Relaxed structures: Tl3Co on amorphous HfO2

The learned potential PET-MAD made the oxide and the electrode by melting and quenching. DFT then relaxed the atoms toward forces of 0.1 eV/Å.

A periodic stack of oxide and electrode (Co13Hf42O84Tl37), relaxed in r2SCAN:
176
Lattice="10.5 0 0 0 10.5 0 0 0 27.3528" pbc="T T T"
O 7.014 4.567 0.003
O 0.029 10.338 0.016
O 4.825 3.223 0.1
Hf 3.778 1.445 0.213
O 2.394 5.501 0.231
Hf 7.159 2.497 0.628
O 9.123 3.126 0.633
Hf 6.589 6.568 0.734
Hf 6.294 9.904 0.674
O 5.066 8.237 0.834
O 2.25 8.062 0.865
O 7.751 8.429 1.021
O 0.081 5.126 1.09
O 4.736 5.818 1.081
O 10.327 7.873 1.297
O 2.974 0.07 1.502
O 5.567 1.24 1.471
Hf 0.705 3.228 1.514
Hf 0.971 9.63 1.644
O 2.809 2.657 1.717
O 8.205 5.841 1.808
Hf 4.353 4.098 2.05
Hf 1.321 6.492 1.951
O 6.351 3.705 2.209
O 0.674 1.266 2.275
O 7.925 1.809 2.601
O 9.597 9.748 2.739
O 6.314 9.805 2.738
Hf 8.753 7.773 2.754
O 1.733 4.599 2.989
Hf 4.758 8.42 3.005
O 3.1 7.078 3.136
O 6.356 7.23 3.118
Hf 2.773 1.106 3.317
Hf 8.007 4.157 3.332
O 9.896 3.264 3.526
Hf 6.215 1.237 3.616
O 10.424 6.835 3.606
Hf 9.563 1.009 3.665
O 4.405 2.425 3.671
O 1.739 9.719 3.673
O 4.546 4.944 3.822
O 4.346 10.344 4.065
O 8.115 5.739 4.511
O 1.637 1.958 4.7
O 6.809 3.248 4.686
O 8.37 8.27 4.694
O 7.784 0.555 4.823
Hf 1.165 3.855 4.802
Hf 3.467 6.294 5
O 4.68 7.979 5.069
O 10.212 0.133 5.398
Hf 4.958 3.584 5.401
Hf 6.677 7.034 5.453
O 1.751 7.205 5.596
Hf 1.318 9.201 5.595
O 2.918 4.368 5.691
Hf 9.775 6.599 5.652
O 5.163 1.503 5.935
O 10.488 4.816 6.028
O 5.329 5.605 6.047
Hf 4.746 10.069 6.059
Hf 8.519 9.666 6.157
O 6.511 9.075 6.401
O 10.178 8.428 6.58
O 2.877 9.828 6.596
O 8.084 6.789 6.83
Tl 10.327 1.585 8.466
Tl 5.637 1.783 8.857
Tl 5.874 4.772 8.879
Tl 2.452 4.624 9.114
Tl 7.811 10.098 9.312
Tl 8.006 7.009 9.514
Tl 0.875 9.2 9.669
Tl 2.66 1.65 10.325
Tl 4.759 9.788 10.843
Tl 4.23 6.849 10.86
Tl 10.136 3.792 11.074
Tl 0.775 6.675 11.414
Tl 9.856 0.807 11.568
Tl 6.917 1.342 11.941
Tl 6.089 4.232 11.933
Tl 2.666 4.13 12.526
Tl 2.006 10.179 12.682
Tl 8.775 5.654 13.147
Co 0.929 2.303 13.323
Tl 9.389 8.672 13.269
Co 4.525 5.833 13.371
Tl 6.327 7.737 13.536
Co 9.035 2.461 13.582
Tl 2.603 7.379 14.038
Tl 4.284 1.312 14.14
Co 6.767 2.736 14.187
Co 10.104 0.529 14.279
Co 6.547 5.097 14.521
Co 4.545 3.887 14.596
Co 0.982 9.182 14.958
Co 1.741 0.91 15.105
Co 2.462 3.118 15.062
Tl 6.857 10.235 15.088
Co 8.527 4.014 15.195
Tl 0.682 5.013 15.28
Co 0.019 2.469 15.387
Co 8.369 1.729 15.718
Tl 4.546 6.066 16.11
Tl 3.314 9.676 16.458
Tl 7.858 6.219 16.633
Tl 6.098 2.926 16.695
Tl 9.938 10.391 16.882
Tl 0.847 7.513 16.965
Tl 1.889 2.109 17.521
Tl 9.382 3.597 17.731
Tl 6.618 8.717 18.199
Tl 4.061 4.132 18.705
Tl 3.613 7.312 18.831
Tl 7.716 1.124 18.903
Tl 0.696 9.049 19.91
O 7.595 4.509 20.403
O 0.368 6.391 20.443
O 3.305 0.592 20.471
O 8.111 7.652 20.84
Hf 8.921 5.89 20.945
Hf 1.947 1.886 21.065
O 2.405 3.818 21.217
O 6.068 9.763 21.207
O 0.122 1.478 21.552
O 5.198 2.589 21.782
Hf 4.698 0.491 21.862
Hf 1.563 5.624 21.873
Hf 6.816 3.797 22.057
O 10.206 4.945 22.305
Hf 7.469 8.836 22.28
O 9.587 9.55 22.333
O 3.636 5.771 22.435
O 8.288 2.747 22.837
O 7.853 5.504 22.8
O 3.625 9.335 22.844
O 2.913 1.713 22.866
Hf 9.42 0.963 23.056
Hf 3.676 3.678 23.086
O 1.59 7.377 23.053
O 7.503 0.22 23.245
O 5.936 7.663 23.366
Hf 3.807 7.429 23.594
O 1.769 4.385 23.698
O 5.602 4.366 23.688
Hf 0.156 8.564 23.831
Hf 9.465 4.145 23.942
O 8.657 7.819 23.865
O 5.115 0.682 23.981
O 1.181 10.32 24.251
O 10.261 2.338 24.431
Hf 7.252 6.648 24.603
Hf 3.397 10.376 24.622
O 9.226 0.046 25.118
O 7.925 4.713 25.135
Hf 6.826 0.459 25.165
O 3.703 3.486 25.173
O 3.085 6.208 25.216
O 3.647 8.573 25.403
O 10.441 4.96 25.582
Hf 5.681 4.109 25.737
Hf 1.976 4.562 25.72
O 0.042 8.1 25.712
Hf 0.498 1.064 25.839
O 6.787 2.402 25.827
O 7.051 9.076 25.905
O 5.66 6.289 26.023
O 2.502 0.886 26.124
O 5.037 0.24 26.496
O 8.237 6.849 26.543
Hf 9.04 8.925 26.667
O 1.148 2.864 26.901
Hf 3.604 7.099 27.02
Hf 9.052 5.045 27.112
O 7.748 0.574 27.315

A periodic stack of oxide and electrode (Co13Hf42O84Tl37), relaxed in r2SCAN:
176
Lattice="10.5 0 0 0 10.5 0 0 0 27.3707" pbc="T T T"
O 2.823 7.421 0.394
Hf 1.023 0.71 0.549
Hf 4.71 5.385 0.522
O 6.854 5.31 0.633
Hf 7.768 3.487 0.701
O 9.064 0.463 0.773
O 9.171 7.086 0.782
O 7.225 8.842 0.8
Hf 3.76 2.479 0.987
O 0.386 9.074 1.123
O 5.4 0.941 1.167
Hf 0.882 6.996 1.191
O 1.709 2.721 1.407
Hf 7.299 6.998 1.728
O 5.23 7.057 1.736
Hf 3.932 8.771 1.696
O 2.525 10.2 1.707
O 9.481 3.052 1.793
O 0.72 5.107 1.774
O 4.064 4.293 2.081
O 0.463 0.863 2.54
O 7.247 2.424 2.538
Hf 8.96 1.082 2.683
O 3.924 1.946 2.965
O 2.558 7.877 3.028
Hf 5.756 1.083 3.217
Hf 0.493 3.583 3.16
O 6.914 5.228 3.192
O 7.455 10.379 3.247
O 0.122 7.732 3.323
Hf 1.097 9.602 3.277
O 4.731 9.655 3.355
O 7.736 7.562 3.636
O 1.999 4.879 3.923
Hf 3.651 3.692 4.065
O 9.555 4.837 4.097
O 9.429 2.396 4.283
O 1.797 2.523 4.4
Hf 7.76 3.756 4.399
O 5.725 2.924 4.525
O 9.717 10.295 4.474
O 4.337 5.611 4.702
Hf 6.2 6.384 4.702
Hf 2.506 6.681 4.7
Hf 9.703 6.727 4.754
O 2.305 10.243 4.809
Hf 7.699 9.308 5.084
O 5.982 0.393 5.237
Hf 4.295 9.495 5.385
O 5.981 8.262 5.514
O 7.3 5.237 5.768
O 0.857 6.599 5.782
Hf 9.349 1.254 6.015
Hf 2.281 1.441 5.972
O 3.379 7.897 5.968
O 8.743 7.853 6.014
O 7.662 2.504 6.12
O 3.743 2.94 6.061
Hf 5.553 2.012 6.379
O 4.007 0.519 6.744
O 8.202 10.371 6.704
O 0.581 1.435 6.929
Tl 10.109 8.502 8.271
Tl 2.129 5.754 8.401
Tl 7.725 5.992 8.541
Tl 7.632 2.679 9.01
Tl 4.706 3.814 9.092
Tl 1.543 2.796 9.966
Tl 10.174 5.28 10.361
Tl 5.431 6.768 10.491
Tl 2.358 8.153 10.662
Tl 7.721 0.2 10.882
Tl 0.451 0.175 11.031
Tl 7.029 4.141 11.623
Tl 8.593 7.856 11.552
Tl 2.912 5.168 11.674
Tl 3.519 1.936 12.333
Tl 5.314 9.454 12.349
Tl 9.795 3.111 12.826
Co 8.981 5.58 12.88
Co 6.685 6.459 12.894
Co 4.481 6.918 13.082
Tl 0.822 6.897 13.27
Tl 2.336 9.716 13.406
Co 0.919 1.386 13.608
Tl 6.873 1.708 13.836
Tl 4.94 4.335 13.996
Tl 9.679 9.899 14.148
Co 8.336 7.258 14.403
Co 7.502 5.092 14.613
Co 4.264 8.542 14.672
Tl 1.755 3.671 14.764
Co 5.912 6.811 14.987
Co 9.77 5.511 15.069
Co 3.584 6.407 15.223
Tl 4.213 0.903 15.449
Tl 6.807 9.256 15.443
Co 2.125 8.123 15.547
Co 10.23 7.707 15.801
Co 1.357 6.023 15.883
Tl 8.776 3.251 16.177
Tl 1.292 0.661 16.264
Tl 5.452 5.025 16.975
Tl 8.187 6.453 17.078
Tl 4.153 8.406 17.307
Tl 6.732 1.291 17.419
Tl 9.312 9.844 17.469
Tl 0.754 4.558 17.884
Tl 1.194 7.899 18.01
Tl 3.605 2.801 18.358
Tl 6.685 8.434 19.06
Tl 9.733 1.859 19.566
O 0.977 0.106 20.625
O 3.484 5.014 20.556
O 4.108 1.446 20.68
O 0.432 6.436 20.939
Hf 0.842 8.639 20.947
O 9.307 8.892 20.947
Hf 1.603 4.77 20.953
O 1.448 2.776 21.415
O 5.202 7.303 21.423
O 6.17 3.439 21.494
Hf 5.188 5.297 21.515
Hf 2.451 0.955 21.662
O 7.924 1.288 21.692
O 2.687 9.168 21.822
Hf 5.796 1.408 21.875
O 6.247 9.872 21.884
O 9.7 4.227 22.034
O 7.357 5.585 22.29
Hf 9.339 6.488 22.362
Hf 4.593 8.865 22.44
Hf 8.322 9.806 22.355
Hf 7.852 3.546 22.804
O 1.925 4.813 22.937
O 0.274 8.039 22.878
O 4.167 0.519 23.057
O 7.881 7.898 23.141
Hf 0.6 3.248 23.392
O 4.663 5.416 23.37
O 1.693 1.458 23.621
O 6.558 2.027 23.664
O 9.639 10.356 23.832
O 9.287 2.607 24.099
O 9.592 5.713 24.113
Hf 6.504 6.555 24.139
O 5.054 8.134 24.232
O 6.974 4.434 24.546
Hf 0.621 9.042 24.561
O 3.971 3.063 24.733
Hf 2.985 5.013 24.783
O 2.281 6.923 24.833
Hf 3.286 1.075 24.931
O 2.596 9.579 25.04
O 1.263 3.923 25.169
Hf 5.893 2.9 25.337
O 5.204 0.896 25.646
Hf 9.218 1.201 25.575
O 9.966 8.014 25.739
O 7.433 6.923 25.785
Hf 3.643 7.929 25.825
O 4.64 6.092 25.919
O 7.93 10.098 25.923
Hf 9.241 6.094 26.003
O 0.179 10.312 26.195
O 7.526 2.132 26.542
O 0.095 2.167 26.72
O 0.668 6.03 26.825
O 2.767 1.323 26.891
O 9.19 4.333 26.94
O 2.975 4.385 27.04
Hf 6.258 10.408 27.047
O 4.714 9.128 27.16
O 5.403 3.413 27.342
Hf 0.866 3.995 27.28
Hf 9.12 9.059 27.326

A periodic stack of oxide and electrode (Co13Hf42O84Tl37), relaxed in r2SCAN:
176
Lattice="10.5 0 0 0 10.5 0 0 0 27.5237" pbc="T T T"
Hf 8.303 4.018 0.04
Hf 5.593 1.084 0.063
Hf 8.534 8.575 0.29
Hf 5.569 6.042 0.406
O 1.816 10.05 0.553
O 4.396 10.046 0.701
O 9.9 7.105 0.761
O 1.415 4.471 0.96
O 6.843 7.794 0.968
O 1.978 7.218 1.183
O 6.991 0.13 1.251
O 4.927 2.514 1.269
O 6.99 4.893 1.467
O 3.927 5.011 1.529
O 4.41 7.575 1.495
O 9.482 4.127 1.635
O 10.397 1.456 1.738
O 2.533 2.307 1.75
O 9.507 9.325 1.954
Hf 5.674 9.158 2.306
Hf 2.667 0.26 2.373
Hf 0.685 3.259 2.444
Hf 8.543 0.645 2.61
Hf 0.181 7.662 2.652
O 7.671 2.428 2.925
Hf 4.155 3.3 2.98
Hf 3.45 6.531 3.025
O 4.397 10.468 3.148
Hf 8.119 4.422 3.219
O 1.744 9.102 3.153
O 9.177 6.328 3.332
O 1.424 6.14 3.438
O 7.234 9.725 3.579
O 2.253 3.724 3.843
O 4.816 5.042 3.801
O 4.929 7.949 3.857
O 1.894 1.056 4.082
O 9.853 3.43 4.093
O 9.399 0.475 4.502
O 10.228 8.315 4.592
O 4.548 2.357 4.71
O 7.435 5.287 4.964
Hf 1.013 9.848 4.998
O 3.197 6.624 5.127
Hf 1.625 5.247 5.337
Hf 8.928 6.755 5.316
Hf 7.609 9.982 5.498
Hf 2.522 2.314 5.727
Hf 4.37 8.385 5.741
Hf 9.744 2.179 5.793
Hf 5.11 5.166 5.85
O 2.544 9.183 6.001
O 5.66 10.044 5.981
O 7.689 1.418 6.192
O 0.872 3.424 6.153
O 3.257 4.302 6.226
O 0.003 6.023 6.192
O 0.716 0.922 6.328
O 8.092 8.278 6.263
Hf 5.579 1.785 6.493
O 5.263 6.928 6.707
O 5.895 3.668 6.849
O 3.674 1.497 7.07
Tl 9.357 3.023 8.726
Tl 2.227 10.353 8.777
Tl 10.452 6.643 9.249
Tl 6.183 0.812 9.45
Tl 4.869 4.012 9.827
Tl 4.508 8.404 10.203
Tl 7.564 8.007 10.27
Tl 7.845 4.962 10.385
Tl 9.755 10.159 10.949
Tl 0.94 3.012 10.979
Tl 2.437 5.825 11.263
Tl 3.498 1.426 11.358
Co 5.684 6.077 11.587
Tl 8.03 2.049 11.738
Co 6.717 10.179 11.73
Tl 1.889 9.431 12.583
Co 3.943 7.433 12.688
Co 6.107 8.124 12.688
Co 4.54 9.794 12.678
Co 6.922 4.259 12.81
Co 7.797 6.482 12.751
Co 5.705 1.472 12.868
Co 8.278 8.804 12.895
Tl 4.341 3.958 13.048
Tl 10.334 7.073 12.957
Tl 9.699 3.992 13.443
Co 5.777 6.132 13.844
Co 2.224 7.02 13.973
Co 6.524 10.036 14.012
Tl 9.031 0.348 14.635
Tl 3.822 0.911 14.714
Co 7.732 5.186 14.82
Tl 2.085 4.488 14.957
Tl 6.609 2.686 15.087
Tl 4.469 8.273 15.195
Tl 7.518 7.794 15.374
Tl 1.351 9.029 15.682
Tl 10.262 6.319 16.146
Tl 5.321 5.275 16.302
Tl 0.984 1.438 16.381
Tl 9.14 3.467 16.62
Tl 6.43 0.232 16.861
Tl 3.816 2.563 17.296
Tl 2.567 6.659 17.529
Tl 9.38 8.977 17.767
Tl 7.864 6.118 18.162
Tl 5.271 8.209 18.323
Tl 1.19 3.836 18.539
Tl 6.574 3.216 18.608
Tl 9.156 1.249 19.308
O 1.682 0.134 20.301
O 0.113 7.275 20.593
O 3.003 8.16 20.988
O 3.487 2.911 21.164
Hf 1.146 8.871 21.161
O 4.613 10.459 21.2
O 6.76 7.946 21.429
O 7.464 0.296 21.486
Hf 2.961 1.018 21.483
O 8.608 5.085 21.572
O 6.713 2.898 21.751
O 4.962 6.074 21.806
Hf 4.718 8.42 21.8
O 9.857 2.144 21.854
O 9.935 9.78 21.935
Hf 3.575 4.598 22.17
O 1.727 5.152 22.19
Hf 10.471 6.123 22.183
Hf 6.937 6.154 22.328
Hf 5.952 1.166 22.444
Hf 8.06 9.231 22.488
Hf 8.429 3.346 22.594
O 1.849 10.316 22.911
O 8.749 7.154 23.093
O 0.958 7.725 23.089
Hf 10.413 0.837 23.23
O 6.082 9.675 23.312
O 4.01 1.277 23.364
O 3.867 8.228 23.653
O 4.334 4.099 23.904
O 7.211 4.66 23.874
O 9.948 4.903 23.949
O 1.393 2.314 23.963
O 8.741 10.356 24.096
O 6.506 7.144 24.211
O 6.622 1.987 24.263
O 9.261 2.337 24.31
Hf 1.992 8.73 24.428
Hf 2.849 1.201 24.974
Hf 8.399 6.188 24.985
Hf 5.435 8.72 25.015
Hf 5.761 3.734 25.175
Hf 0.338 3.552 25.258
O 0.991 10.474 25.298
Hf 8.075 1.098 25.548
O 3.524 9.768 25.619
O 8.68 7.802 25.992
O 6.421 10.302 26.038
O 1.857 4.704 26.05
O 1.782 7.62 26.125
O 4.298 2.123 26.153
O 9.68 5.113 26.447
O 7.063 5.277 26.391
O 4.771 7.506 26.54
O 1.746 2.175 26.583
O 9.642 2.488 26.709
O 4.665 4.638 26.692
O 7.007 2.528 26.804
O 9.121 10.416 26.944
Hf 0.403 0.768 27.308
Hf 0.907 6.1 27.326
Hf 3.095 3.592 27.494
Hf 3.181 8.489 27.502
